Relaxed surfaces of Sc5S2Se6 (P4332)

Miller indices refer to the conventional cell with roughly a = 10.7 Å. A slab's termination, or an adsorbate's site, needn't be the most stable one. Unless it was free, the lattice is the bulk crystal's, which may come from another functional.

A (210) slab (24 S, 60 Sc and 72 Se atoms), relaxed in r2SCAN+rVV10:
156
Lattice="10.7334 0 0 0 24.0006 0 0 0 28.287" pbc="T T F"
Se 3.697 9.485 6.891
S 0.743 3.486 7.062
Se 6.843 4.989 7.32
Se 8.901 23.666 7.36
Se 9.469 9.862 7.464
Se 1.552 16.041 7.465
Se 6.636 16.072 7.477
Sc 1.323 9.782 7.692
S 4.214 22.247 7.67
Sc 9.339 3.985 7.9
Sc 4.087 15.906 7.86
Sc 6.601 22.249 7.933
Se 6.807 7.26 8.067
Se 4.085 13.458 8.478
S 1.579 19.631 8.504
Se 9.496 13.724 8.647
Se 8.482 1.608 8.706
Sc 4.009 7.796 8.736
Se 6.691 19.824 8.683
S 3.953 1.786 8.837
Sc 1.536 2.051 8.82
Sc 6.743 13.747 8.825
Se 1.327 7.513 8.888
Sc 1.478 13.863 8.908
Sc 3.879 20.004 8.895
Sc 9.414 7.765 9.065
Se 1.378 11.316 9.778
Sc 9.339 11.269 9.822
Sc 6.771 17.355 9.824
Sc 1.374 17.577 9.785
Se 1.204 23.589 9.781
Se 4.119 5.389 9.863
S 9.363 5.364 9.863
S 6.843 11.51 9.888
Se 9.408 17.404 9.885
Se 4.104 17.485 9.919
Sc 3.917 23.482 9.877
Sc 6.82 5.275 10.062
Sc 9.314 23.436 10.106
Se 6.602 23.351 10.208
Se 4.041 8.989 11.025
Sc 4.166 2.967 11.066
S 9.48 9.052 11.084
Se 6.749 14.988 11.097
Sc 9.46 14.983 11.081
Se 1.421 15.052 11.125
Se 9.384 21.051 11.132
Se 1.373 3.077 11.169
S 6.669 3.076 11.157
Se 3.951 21.07 11.24
Sc 1.265 9.02 11.269
Sc 6.683 20.904 11.27
Sc 6.66 12.507 12.215
S 1.278 18.492 12.178
Se 4.001 0.585 12.34
Sc 4.066 6.585 12.303
Se 6.775 6.583 12.33
Se 9.41 12.559 12.271
Se 6.768 18.491 12.309
Sc 1.329 0.618 12.358
Se 9.372 0.592 12.403
Se 1.377 6.607 12.429
S 4.159 12.562 12.427
Sc 9.535 18.621 12.36
Sc 3.971 10.29 13.428
Sc 6.772 4.048 13.5
Se 4.057 4.179 13.49
S 1.474 10.09 13.482
Se 6.71 10.165 13.538
Se 9.471 16.168 13.487
Sc 1.496 16.386 13.487
Sc 1.387 4.222 13.588
Se 9.464 4.167 13.608
Se 6.706 22.116 13.628
Se 1.378 22.25 13.617
S 3.985 16.205 13.705
Sc 9.416 22.132 13.721
Sc 4.037 22.238 13.661
Sc 9.403 13.763 14.626
Sc 4.05 13.869 14.566
S 9.352 19.796 14.582
Se 1.343 1.835 14.749
Se 4.097 7.834 14.679
Sc 6.754 7.779 14.699
Se 6.744 13.751 14.67
Se 1.34 13.885 14.659
S 6.841 1.911 14.805
Se 9.423 7.821 14.797
Sc 1.406 7.952 14.787
Sc 6.863 19.615 14.8
Se 4.104 19.833 14.8
Sc 9.338 1.71 14.859
Se 6.744 5.393 15.858
Se 4.006 11.408 15.884
Sc 6.695 11.382 15.929
Se 9.368 11.416 15.947
Sc 4.168 17.38 15.927
S 9.525 23.439 15.86
Se 1.408 5.418 15.957
Sc 9.432 5.416 15.984
Se 1.402 17.51 15.978
Se 4.043 23.441 16.016
S 6.645 17.509 16.109
Sc 1.293 23.494 16.072
Sc 6.631 2.98 17.018
Se 9.318 14.931 17.047
Sc 1.316 15.097 17.018
S 1.302 8.924 17.13
Se 6.739 8.924 17.118
S 4.113 2.948 17.203
Sc 9.533 9.034 17.221
Se 4.018 14.95 17.155
Se 6.787 20.949 17.162
Se 1.382 21.013 17.19
Sc 4.093 21.018 17.206
Se 9.408 3.011 17.263
Se 1.236 12.65 18.079
Sc 1.453 6.725 18.225
Sc 3.947 12.565 18.181
S 1.476 0.49 18.399
S 3.997 6.636 18.424
Se 9.486 6.611 18.424
Sc 9.284 12.519 18.41
Se 9.471 18.516 18.368
Se 4.041 18.597 18.402
Sc 3.972 0.732 18.465
Se 6.745 0.684 18.509
Se 6.571 12.412 18.506
Sc 6.74 18.424 18.502
Sc 1.404 18.646 18.463
Sc 4.048 4.236 19.222
Se 6.694 4.487 19.399
Sc 9.246 15.997 19.392
Sc 6.845 22.138 19.379
Sc 6.903 9.949 19.467
S 9.319 10.215 19.45
Sc 1.377 22.254 19.462
Sc 9.376 4.204 19.551
Se 3.116 10.392 19.581
Se 1.324 16.177 19.604
Se 4.129 22.277 19.64
S 6.946 16.37 19.783
Se 9.452 22.543 19.809
Se 1.44 4.74 20.22
Sc 3.973 8.015 20.387
Sc 1.234 13.752 20.354
Sc 9.453 20.095 20.427
Sc 6.69 2.219 20.595
S 9.581 13.754 20.617
Se 4.103 2.138 20.824
Se 1.269 19.929 20.81
Se 6.919 19.959 20.822
Se 3.534 12.335 20.927
Se 1.477 7.011 20.967
S 6.109 8.514 21.225
Se 9.064 2.516 21.396

A (210) slab (24 S, 60 Sc and 72 Se atoms), relaxed in r2SCAN+rVV10 with the first 76 atoms held:
156
Lattice="10.7334 0 0 0 24.0006 0 0 0 30.5373" pbc="T T F"
Sc 4.129 2.953 12.175
S 9.479 9.039 12.152
Se 1.348 15.02 12.239
Se 6.703 15.002 12.233
Se 1.373 3.013 12.282
S 6.621 3.117 12.307
Se 3.994 8.998 12.25
Sc 9.392 15 12.269
Se 4.019 21.036 12.271
Sc 6.708 21.001 12.269
Se 9.398 21.03 12.288
Sc 1.237 9.047 12.362
Se 4.031 0.57 13.449
Sc 6.604 12.554 13.375
S 1.255 18.484 13.43
Sc 1.342 0.6 13.469
Se 9.386 0.564 13.467
Se 1.336 6.598 13.504
Sc 4.025 6.6 13.469
Se 6.714 6.58 13.498
Se 9.361 12.603 13.487
Se 6.739 18.587 13.455
S 4.112 12.561 13.585
Sc 9.496 18.647 13.562
Sc 6.708 4.06 14.622
Se 4.007 4.181 14.644
S 1.429 10.084 14.63
Sc 3.921 10.294 14.622
Sc 1.446 16.294 14.622
Sc 1.342 4.2 14.669
Se 9.409 4.17 14.677
Se 6.677 10.182 14.671
Se 9.423 16.187 14.682
Se 1.359 22.209 14.699
Sc 4.025 22.201 14.669
Se 6.691 22.176 14.688
S 3.938 16.162 14.785
Sc 9.392 22.154 14.809
Sc 4.025 13.847 15.729
Se 1.324 13.825 15.85
Se 6.726 13.792 15.838
S 9.305 19.839 15.752
Sc 9.287 1.707 15.915
Se 1.311 1.819 15.866
S 6.795 1.917 15.908
Se 4.043 7.83 15.86
Sc 6.708 7.8 15.869
Se 9.374 7.819 15.894
Sc 1.342 7.94 15.915
Sc 9.392 13.8 15.869
Sc 6.813 19.707 15.915
Se 4.056 19.814 15.856
Se 1.348 5.42 17.039
Se 6.703 5.402 17.033
Sc 4.129 17.354 16.975
S 9.479 23.439 16.952
Sc 9.392 5.4 17.069
Se 4.019 11.436 17.071
Sc 6.708 11.4 17.069
Se 9.398 11.43 17.088
Se 1.373 17.414 17.082
S 6.621 17.517 17.108
Se 3.994 23.398 17.05
Sc 1.237 23.447 17.162
Sc 6.604 2.953 18.175
S 1.255 8.884 18.23
Se 4.031 14.971 18.249
Se 9.361 3.003 18.287
Se 6.739 8.987 18.255
Sc 1.342 15 18.269
Se 9.386 14.965 18.267
Se 1.336 20.998 18.304
Sc 4.025 21.001 18.269
Se 6.714 20.981 18.298
S 4.112 2.961 18.385
Sc 9.496 9.047 18.362
Se 2.121 12.536 7.679
Se 3.02 18.857 7.69
Se 2.667 8.337 7.97
S 1.251 3.851 8.507
Se 9.465 10.137 8.586
Se 3.996 13.732 8.695
Se 6.322 16.01 8.69
Se 1.165 16.119 8.726
Sc 3.709 16.441 8.749
S 4.133 22.228 8.742
Sc 6.434 22.076 8.839
Sc 1.242 10.351 8.913
Sc 9.765 3.743 9.035
Se 9.566 1.256 9.326
S 1.573 19.504 9.293
Se 6.628 7.522 9.476
Se 6.687 19.76 9.703
Se 1.315 7.599 9.824
Se 9.384 13.733 9.803
Sc 1.515 1.865 9.941
Sc 1.331 13.875 9.903
Sc 3.937 19.925 9.938
S 3.965 1.732 9.954
Sc 9.151 7.975 10.019
Sc 6.783 13.751 9.976
Sc 4.187 7.716 10.075
S 9.195 5.486 10.596
Se 6.795 23.408 10.919
Se 4.082 5.359 10.985
S 6.752 11.545 11.03
Se 1.347 23.372 10.993
Sc 3.998 23.478 11.024
Sc 9.263 11.357 11.119
Sc 6.661 17.343 11.064
Se 9.313 17.434 11.058
Sc 1.238 17.485 11.106
Se 3.975 17.479 11.112
Se 1.342 11.448 11.196
Sc 6.76 5.388 11.256
Sc 9.482 23.432 11.263
Se 6.708 0.552 19.341
Sc 1.394 6.612 19.281
Sc 4.115 12.569 19.275
Sc 3.897 0.643 19.418
Sc 6.604 18.516 19.432
Se 9.341 18.522 19.426
S 1.386 0.455 19.507
Sc 9.365 12.523 19.513
Se 6.713 12.629 19.545
Se 3.946 18.567 19.48
Sc 1.295 18.658 19.473
Se 9.449 6.641 19.552
Se 1.428 12.593 19.618
S 3.829 6.515 19.941
Sc 3.784 4.025 20.518
Sc 9.554 4.284 20.462
Sc 6.882 10.135 20.597
S 9.332 10.268 20.583
Sc 9.304 16.076 20.6
Sc 6.698 22.126 20.635
Sc 1.416 22.25 20.561
Se 6.682 4.401 20.713
Se 4.017 22.268 20.734
Se 1.32 16.241 20.834
Se 1.261 4.478 21.061
Se 4.2 10.744 21.212
S 6.94 16.497 21.245
Sc 4.399 8.258 21.502
Sc 6.609 1.65 21.624
Sc 1.067 13.925 21.698
S 9.5 13.773 21.796
Sc 9.076 19.559 21.788
Se 6.531 19.882 21.812
Se 0.955 19.991 21.847
Se 9.363 22.269 21.843
Se 4.098 1.863 21.951
S 6.618 8.149 22.03
Se 8.034 3.663 22.567
Se 8.387 17.144 22.848
Se 7.488 23.465 22.859

A (211) slab (24 S, 60 Sc and 72 Se atoms), relaxed in r2SCAN+rVV10:
156
Lattice="15.1793 0 0 0 18.5908 0 0 0 28.1309" pbc="T T F"
Se 6.807 1.171 7.368
Se 11.38 9.959 7.386
Se 3.556 9.829 7.54
Se 7.591 9.821 7.538
Sc 3.737 14.33 7.73
Se 12.843 3.779 8.121
Se 9.919 3.497 8.214
S 15.164 4.018 8.3
Se 6.49 4.598 8.35
Se 12.728 13.834 8.419
Se 5.665 13.02 8.491
Se 9.337 13.066 8.548
Sc 9.554 8.513 8.608
S 1.959 13.145 8.64
Sc 5.601 8.581 8.66
S 15.008 7.235 8.799
Sc 13.051 8.661 8.78
Sc 5.913 18.008 8.853
Sc 2.001 8.437 9.031
Se 7.482 6.617 9.228
S 11.59 15.595 9.242
Se 3.85 16.281 9.301
Sc 7.819 2.414 9.426
Sc 11.322 11.732 9.533
Se 7.672 16.302 9.606
S 11.519 7.008 9.693
Sc 3.623 11.496 9.733
Sc 7.658 11.522 9.653
Sc 11.353 2.28 9.833
Se 3.814 6.855 9.771
S 0.08 16.207 9.848
Sc 0.072 2.195 9.904
Sc 13.677 5.41 10.015
Se 13.332 0.72 10.729
Se 9.499 9.935 10.745
Se 13.291 10.178 10.741
Sc 1.848 14.727 10.718
Sc 9.571 14.684 10.706
Se 9.566 0.75 10.769
S 1.857 0.834 10.753
Se 5.674 10.068 10.774
Sc 5.786 14.713 10.753
Sc 13.387 14.794 10.804
Se 5.855 0.834 10.858
Sc 5.788 5.33 10.87
S 1.996 9.976 10.86
Se 0.054 3.935 11.828
Se 7.702 3.85 11.828
Se 11.568 3.934 11.818
Se 7.625 13.136 11.808
Se 11.441 13.113 11.844
Se 3.834 13.225 11.819
Sc 0.174 17.751 11.785
Se 3.931 3.822 11.868
Sc 11.372 8.423 11.914
Se 0.054 13.14 11.86
Sc 3.82 8.601 12.011
Sc 7.764 17.776 12.003
S 9.461 16.134 12.776
Sc 2.14 2.13 12.916
Se 13.402 6.921 12.898
Se 5.787 6.98 12.905
Se 2.029 16.239 12.93
Se 5.782 16.219 12.939
Sc 9.47 2.31 13.035
Sc 13.359 2.259 13.024
Sc 13.33 11.668 12.966
Se 13.368 16.308 12.98
Sc 5.863 2.236 13.078
Se 1.952 7.005 13.097
S 9.726 7.021 13.086
S 7.733 0.814 13.919
Se 0.081 0.748 14.021
S 3.923 0.906 14.042
Se 11.48 10.053 14.026
Se 11.48 0.791 14.105
Sc 0.115 5.422 14.065
Sc 3.909 5.422 14.065
Sc 11.34 5.422 14.065
S 3.923 9.939 14.089
Se 0.081 10.097 14.11
Sc 0.098 14.718 14.065
Sc 3.925 14.718 14.065
Sc 7.846 14.718 14.065
S 7.733 10.031 14.212
Se 1.952 3.84 15.034
S 9.726 3.824 15.045
Sc 9.47 8.535 15.096
Sc 5.863 8.608 15.053
Sc 13.359 8.585 15.107
Se 5.787 3.864 15.225
Se 13.402 3.923 15.233
Sc 2.14 8.715 15.215
Se 13.368 13.128 15.15
Se 2.029 13.196 15.201
Se 5.782 13.216 15.192
Sc 13.33 17.767 15.165
S 9.461 13.302 15.355
Sc 3.82 2.244 16.12
Sc 7.764 11.659 16.128
Sc 11.372 2.422 16.217
Se 0.054 6.91 16.303
Se 11.568 6.911 16.313
Se 3.931 7.023 16.263
Se 7.702 6.994 16.303
Sc 0.174 11.684 16.346
Se 3.834 16.21 16.312
Se 0.054 16.295 16.271
Se 7.625 16.299 16.323
Se 11.441 16.322 16.287
S 1.996 0.869 17.27
Sc 5.788 5.515 17.261
Se 5.855 10.01 17.273
Sc 13.387 14.641 17.327
Se 13.291 0.666 17.39
Se 5.674 0.777 17.357
Se 9.499 0.91 17.386
S 1.857 10.01 17.378
Se 9.566 10.095 17.362
Se 13.332 10.125 17.402
Sc 1.848 14.708 17.413
Sc 5.786 14.722 17.378
Sc 9.571 14.751 17.425
Sc 13.677 5.435 18.116
Sc 0.072 8.649 18.227
Sc 11.353 8.564 18.298
S 0.08 13.228 18.283
S 11.519 3.837 18.438
Se 3.814 3.99 18.36
Sc 3.623 17.939 18.398
Se 7.672 13.134 18.525
Sc 7.658 17.913 18.478
Sc 11.322 17.704 18.598
Sc 7.819 8.43 18.705
Se 3.85 13.155 18.83
Se 7.482 4.227 18.903
S 11.59 13.841 18.889
Sc 2.001 2.408 19.1
S 15.008 3.61 19.332
Sc 5.913 11.428 19.278
Sc 13.051 2.183 19.351
Sc 5.601 2.264 19.471
Sc 9.554 2.332 19.523
S 1.959 16.29 19.491
Se 5.665 16.416 19.64
Se 9.337 16.369 19.583
Se 12.728 15.601 19.712
Se 6.49 6.247 19.781
S 15.164 6.826 19.831
Se 9.919 7.348 19.917
Se 12.843 7.065 20.01
Sc 3.737 15.105 20.401
Se 3.556 1.016 20.59
Se 7.591 1.024 20.593
Se 11.38 0.886 20.745
Se 6.807 9.673 20.763

A (110) slab (16 S, 40 Sc and 48 Se atoms), relaxed in r2SCAN+rVV10 with the first 38 atoms held:
104
Lattice="10.7334 0 0 0 15.1793 0 0 0 30.0793" pbc="T T F"
Se 1.348 9.496 13.231
Se 6.703 9.478 13.231
Se 1.359 1.915 13.291
Sc 4.025 1.897 13.265
Se 6.691 1.88 13.291
Sc 9.287 5.618 13.339
Se 1.311 5.709 13.257
S 6.795 5.815 13.265
Sc 9.392 9.487 13.265
S 1.255 13.159 13.265
Se 6.739 13.265 13.257
Sc 9.496 13.356 13.339
Sc 9.392 1.897 13.413
S 9.305 0 15.04
S 9.479 3.795 15.04
Se 4.056 0.008 15.146
Se 3.994 3.786 15.146
Sc 6.604 7.516 15.089
Sc 1.446 11.458 15.089
Sc 1.237 3.869 15.236
Se 9.361 7.598 15.179
Se 9.423 11.376 15.179
Sc 6.813 15.106 15.236
S 4.112 7.59 15.286
S 3.938 11.384 15.286
Sc 4.025 9.487 16.912
Sc 3.921 5.766 16.986
Se 1.324 9.505 17.034
Se 6.726 9.469 17.034
Sc 4.129 13.208 16.986
Se 1.336 1.907 17.094
Sc 4.025 1.897 17.06
Se 6.714 1.888 17.094
S 1.429 5.569 17.06
Se 6.677 5.676 17.068
Sc 9.392 9.487 17.06
Se 1.373 13.299 17.068
S 6.621 13.405 17.06
Se 9.713 3.101 7.124
S 9.615 12.883 7.155
Se 9.459 15.143 7.201
Se 4.121 7.573 7.371
Se 3.52 11.54 7.392
S 4.373 0.016 7.577
S 3.796 3.758 7.589
Sc 1.352 3.701 7.84
Sc 6.789 15.034 7.797
Sc 6.526 7.538 7.908
Sc 1.023 11.824 8.025
Sc 3.87 9.575 9.206
Sc 4.119 1.902 9.288
Sc 4.032 5.621 9.328
Sc 3.935 13.354 9.33
Se 6.838 1.869 9.376
Sc 9.513 1.859 9.429
Se 1.297 5.713 9.43
Se 6.686 9.514 9.404
Se 1.164 9.587 9.417
S 6.604 5.784 9.451
Se 6.693 13.202 9.499
Se 1.426 1.801 9.551
S 1.435 13.392 9.73
Se 3.933 7.635 11.172
Se 4.051 11.375 11.206
Se 4.069 0.065 11.306
Se 9.417 3.724 11.327
Se 4.075 3.767 11.297
Sc 6.737 0.012 11.41
Se 9.419 0.022 11.361
Sc 1.371 3.792 11.425
Sc 6.653 7.449 11.425
Sc 1.3 7.622 11.365
Se 9.368 7.551 11.376
Sc 6.699 11.368 11.431
Se 9.364 11.421 11.385
Sc 1.357 11.526 11.456
Se 9.458 0.059 18.441
Se 9.337 3.761 18.778
Sc 1.341 3.861 18.828
Sc 6.65 3.868 18.833
Sc 1.398 15.137 18.834
Sc 6.647 15.084 18.8
Se 9.412 7.438 18.925
Sc 6.702 7.631 18.923
Se 4.008 3.821 18.979
Se 4.017 7.575 18.973
Se 4.075 11.383 18.996
Se 4.041 15.164 19.023
Sc 1.359 11.364 19.081
Se 9.36 11.137 19.233
Sc 9.355 13.481 20.293
Sc 9.141 1.752 20.435
Sc 4.101 9.456 20.634
Sc 9.472 5.553 20.822
Se 1.071 13.553 20.9
Sc 9.607 8.987 20.986
Se 0.948 2.015 21.147
Se 6.675 9.031 21.142
Se 1.551 9.68 21.122
Se 6.832 5.318 21.179
S 7.589 14.955 21.199
Se 6.891 2.891 21.36
S 0.958 4.285 21.356
S 9.894 7.19 22.485

A (111) slab (16 S, 40 Sc and 48 Se atoms), relaxed in r2SCAN+rVV10 with the first 36 atoms held:
104
Lattice="15.1793 0 0 7.5897 13.1457 0 0 0 27.3006" pbc="T T F"
Sc 11.311 2.063 12.093
Sc 3.721 2.319 12.093
Sc 13.282 5.477 12.093
Sc 7.737 8.764 12.093
Sc 15.179 8.764 12.093
Sc 18.974 8.764 12.093
Sc 13.282 12.05 12.093
Se 5.675 1.096 13.611
Se 11.393 4.366 13.611
Se 15.171 4.417 13.647
Se 5.702 7.683 13.611
Se 11.419 10.945 13.647
Se 18.948 10.93 13.647
Se 1.881 1.116 13.667
Se 13.273 1.071 13.667
S 9.61 1.166 13.693
S 3.795 4.24 13.693
Se 13.3 7.639 13.654
S 9.364 7.739 13.693
Se 17.093 7.698 13.654
Se 7.616 10.959 13.667
Se 15.145 10.954 13.654
S 7.59 4.382 13.793
Sc 9.413 3.244 15.071
Sc 5.692 3.372 15.071
Sc 7.663 6.53 15.071
Sc 0 0 15.192
Sc 3.795 0 15.192
Sc 11.237 0 15.192
Sc 13.282 3.286 15.192
Sc 1.971 3.414 15.192
Sc 9.561 9.731 15.192
Sc 5.692 9.859 15.192
Sc 15.253 6.615 15.312
Sc 13.282 9.774 15.312
Sc 17.003 9.902 15.312
Se 4.97 5.983 7.135
S 17.902 5.96 7.231
Se 7.516 2.24 7.431
S 11.457 8.468 7.435
Se 3.577 2.145 7.476
Se 9.533 5.382 7.457
Se 7.515 8.999 7.453
S 16.91 12.128 7.475
S 15.244 8.701 7.57
Se 15.074 0.084 7.744
Sc 9.541 7.837 8.799
Sc 9.272 0.859 8.925
Sc 13.238 7.976 8.917
Sc 15.461 10.84 8.853
Sc 5.591 1.37 8.957
Sc 3.595 4.336 9.001
Sc 7.686 4.314 8.991
Sc 16.919 7.586 9.007
Sc 5.827 7.769 9.019
Sc 1.913 1.155 9.237
Sc 11.132 4.572 9.25
Sc 7.711 10.91 9.235
Sc 13.579 0.844 9.759
S 11.341 0.207 10.345
Se 13.214 3.358 10.33
Se 7.598 6.581 10.436
Se 15.006 13.073 10.381
Se 3.846 0.023 10.514
S 1.934 3.246 10.506
Se 9.413 3.194 10.548
Se 5.626 3.455 10.493
Se 15.086 6.542 10.455
Se 18.98 6.698 10.467
S 9.422 9.753 10.495
Se 17.148 9.796 10.502
Se 13.351 9.98 10.482
Se 11.429 6.689 10.574
Se 20.864 9.93 10.557
S 7.887 12.978 10.839
Se 7.591 2.078 16.633
S 15.185 8.764 16.601
Se 13.145 5.505 16.703
Se 18.924 8.694 16.749
Se 13.391 12.101 16.681
Se 3.869 2.211 16.802
Se 11.357 2.159 16.751
Se 15.185 2.158 16.756
Se 9.529 5.463 16.81
Se 7.609 8.726 16.772
S 11.405 9.036 16.839
S 17.252 11.932 16.835
Se 9.458 12.058 16.757
Se 20.881 12.071 16.788
S 16.805 5.347 16.851
Se 5.757 5.453 16.949
Sc 7.71 4.16 18.127
Sc 14.925 4.325 18.123
Sc 19.05 10.896 18.062
Sc 11.461 11.168 18.108
Sc 5.664 7.759 18.16
Sc 5.708 1.051 18.268
Sc 11.373 4.216 18.25
Se 20.682 9.838 19.925
Se 13.196 3.974 19.968
Se 12.037 12.806 19.953
Se 9.264 3.316 20.127
Se 6.943 2.742 20.222
Se 4.733 7.696 20.548

A (100) slab (24 S, 60 Sc and 72 Se atoms), relaxed in r2SCAN+rVV10 with the first 39 atoms held:
156
Lattice="10.7334 0 0 0 32.2002 0 0 0 25.8422" pbc="T T F"
S 9.479 4.112 12.834
Sc 6.708 9.287 12.817
S 9.479 14.845 12.834
Sc 6.708 20.021 12.817
S 9.479 25.579 12.834
Sc 6.708 30.754 12.817
Sc 4.025 1.342 12.921
Se 6.714 1.311 12.939
Se 3.994 4.031 12.903
Sc 9.287 6.604 12.921
Se 1.311 6.726 12.927
Sc 1.342 9.392 12.921
Se 4.007 9.386 12.89
Se 9.409 9.361 12.915
Se 6.714 12.044 12.939
Sc 4.025 12.075 12.921
Se 3.994 14.764 12.903
Sc 9.287 17.337 12.921
Se 1.311 17.459 12.927
Sc 1.342 20.125 12.921
Se 4.007 20.119 12.89
Se 9.409 20.094 12.915
Sc 4.025 22.808 12.921
Se 6.714 22.778 12.939
Se 3.994 25.498 12.903
Sc 9.287 28.071 12.921
Se 1.311 28.193 12.927
Se 9.409 30.828 12.915
Sc 1.342 30.859 12.921
Se 4.007 30.853 12.89
Se 1.336 1.324 12.952
Sc 1.237 4.025 13.025
S 6.795 6.795 13.008
Se 1.336 12.057 12.952
Sc 1.237 14.758 13.025
S 6.795 17.529 13.008
Se 1.336 22.791 12.952
Sc 1.237 25.492 13.025
S 6.795 28.262 13.008
S 0.173 21.394 6.209
Se 9.783 30.595 6.79
Se 6.794 28.03 7.045
Se 6.919 17.189 7.058
Se 9.434 20.078 7.327
Se 7.125 11.918 7.534
Se 4.193 14.768 7.495
Se 1.42 17.349 7.456
Se 6.786 22.819 7.464
Se 4.124 25.534 7.544
Se 9.464 25.451 7.495
Se 9.569 14.61 7.588
S 3.98 19.899 7.602
Se 1.44 27.946 7.56
Sc 9.36 28.212 7.601
S 3.888 30.665 7.572
Sc 6.813 14.581 7.674
Sc 9.454 17.244 7.654
Sc 4.308 17.405 7.694
Sc 1.534 19.914 7.714
Sc 9.308 22.829 7.733
Sc 6.743 25.468 7.684
Sc 4.234 28.167 7.701
Sc 1.407 30.488 7.669
S 0.594 10.12 8.165
Sc 9.629 11.998 8.165
S 7.985 2.678 8.845
Se 3.878 6.658 9.749
Se 4.048 1.442 10.107
Se 1.309 3.982 10.138
Se 6.73 4.094 10.099
Se 9.433 6.699 10.128
Se 1.434 9.396 10.098
Sc 4.064 14.664 10.119
S 9.353 22.86 10.14
Sc 4.115 30.857 10.108
Sc 6.8 11.913 10.195
Se 4.074 11.991 10.211
Se 9.41 17.405 10.174
Se 1.403 20.099 10.243
Sc 4.184 20.123 10.161
Sc 6.818 22.694 10.153
Se 4.079 22.8 10.241
Sc 4.07 25.453 10.157
Se 9.402 28.129 10.19
Se 1.37 30.845 10.216
Sc 1.286 6.663 10.316
Sc 4.2 9.267 10.295
S 6.619 9.406 10.307
Se 1.397 14.704 10.304
Se 6.728 14.669 10.263
Sc 1.406 17.368 10.276
Se 4.115 17.365 10.261
S 6.658 20.188 10.335
Se 1.399 25.438 10.312
Se 6.738 25.443 10.295
Sc 9.435 25.376 10.341
Sc 1.372 28.095 10.279
Se 4.11 28.159 10.292
S 6.636 31.029 10.284
Sc 6.614 1.257 10.405
Sc 3.934 4.108 10.387
Sc 9.409 4.191 10.425
Sc 9.422 14.67 10.406
S 9.325 12.157 10.483
Se 9.363 1.327 15.438
Sc 3.927 14.631 15.437
Sc 6.881 17.451 15.419
Sc 3.913 25.344 15.441
Sc 6.872 28.2 15.421
S 1.41 3.875 15.487
Sc 6.563 6.68 15.508
Sc 6.744 11.993 15.47
Sc 1.172 12.209 15.503
Sc 9.452 20.089 15.496
Sc 6.77 22.69 15.473
Sc 1.186 22.826 15.517
Sc 9.458 30.799 15.482
Se 4.061 1.34 15.595
Se 6.67 3.993 15.62
Se 9.329 6.685 15.585
Se 6.671 9.43 15.599
Se 1.352 9.544 15.581
S 1.485 14.67 15.58
Se 1.319 20.214 15.608
S 1.477 25.332 15.583
Se 1.318 30.829 15.585
Se 6.72 30.811 15.631
Sc 1.359 1.312 15.72
Sc 6.719 1.308 15.717
Sc 3.897 4.07 15.737
S 4.077 6.591 15.661
Sc 9.365 9.428 15.707
Se 4.033 12.07 15.706
Se 9.394 17.456 15.652
Se 6.692 20.078 15.678
Se 4.065 22.785 15.722
Se 9.388 28.179 15.654
Se 6.76 25.496 15.815
Se 9.308 12.122 15.904
Se 6.767 14.79 16.037
Se 9.307 22.697 16.075
S 5.196 16.16 16.947
S 5.291 26.787 16.964
Sc 9.51 2.06 17.954
Sc 9.377 6.612 18.141
Sc 3.981 6.677 18.114
Sc 1.383 8.795 18.109
S 0.951 1.143 18.151
Sc 6.612 4.025 18.248
Se 6.998 1.379 18.314
Se 1.268 6.293 18.266
Se 6.678 6.723 18.267
Se 4.033 4.024 18.417
Se 9.567 9.212 18.412
S 3.604 8.956 18.893
Se 9.095 4.254 19.227
